Cubic FrTlCl3 from first principles

The starting structure is a guess, made by putting other elements into another crystal's structure, with its cell estimated from like compounds, by learned potentials and a fit to DFT's volumes.

Method
HSE06: hybrid DFT (our DFT code), gave the structure
r2SCAN: meta-GGA DFT (our DFT code), relaxed for itself
PET-MAD-S 1.6+D3(BJ): machine-learned potential, relaxed for itself
r2SCAN+D4: meta-GGA DFT (our DFT code), relaxed for itself

Computing times, on virtual CPUs of a shared AMD EPYC server
Method | k-points | One run
HSE06 (our DFT code) | 4×4×4 | 51 s on 4 CPUs
HSE06 (VASP) | 2×2×2 | not given
r2SCAN (our DFT code) | 4×4×4 | 29 s on 1 CPU
r2SCAN+D4 (our DFT code) | 4×4×4 | 15 s on 1 CPU
HISS (our DFT code) | 2×2×2 | 57 s on 1 CPU
PET-MAD-S 1.6+D3(BJ) | n/a | under 1 s on 1 CPU
One run is the wall time to compute the 10-atom cell from scratch, at fixed geometry with those k-points, plus any analysis of its bands, orbitals and charges, which differs between methods. Semilocal runs correct the energies, forces and stresses of HSE06 (VASP) and HISS (our DFT code) for a coarse k-mesh, and a single run's time leaves them out.

Spin-orbit coupling is left out of the properties listed below, though the crystal holds Tl.

Structure
Cubic, Fm-3m (No. 225), with a = 11.305 Å
Cl 24e (0, 0, 0.2299)
Tl 4a (0, 0, 0), 4b (0, 0, 1/2)
Fr 8c (1/4, 1/4, 1/4)

Tl has 6 Cl at 2.60 to 3.05 Å.

Properties
Property | HSE06 | r2SCAN | PET-MAD-S 1.6+D3(BJ) | r2SCAN+D4
Band gap (eV) | 2.06 | 1.30 | n/a | 1.22
Formation energy (eV/atom) | −1.400 | −1.553 | −1.664 | −1.596
Volume per atom (Å³) | 36.12 | 35.22 | 33.09 | 34.67
Bulk modulus (GPa) | n/a | n/a | 27 | n/a
Harmonic-mean electron mass (m_e) | n/a | 0.326 | n/a | 0.311
Harmonic-mean hole mass (m_e) | n/a | 0.62 | n/a | 0.61
Shear modulus (GPa) | n/a | n/a | 10 | n/a

In HSE06 the gap is indirect; the valence edge is mainly Cl p and Tl s; the conduction edge is mainly Tl s and Cl p.

Stability
At 0 K, PBEsol in our DFT code finds it unstable, with imaginary vibration at the zone centre (down to 26i cm⁻¹).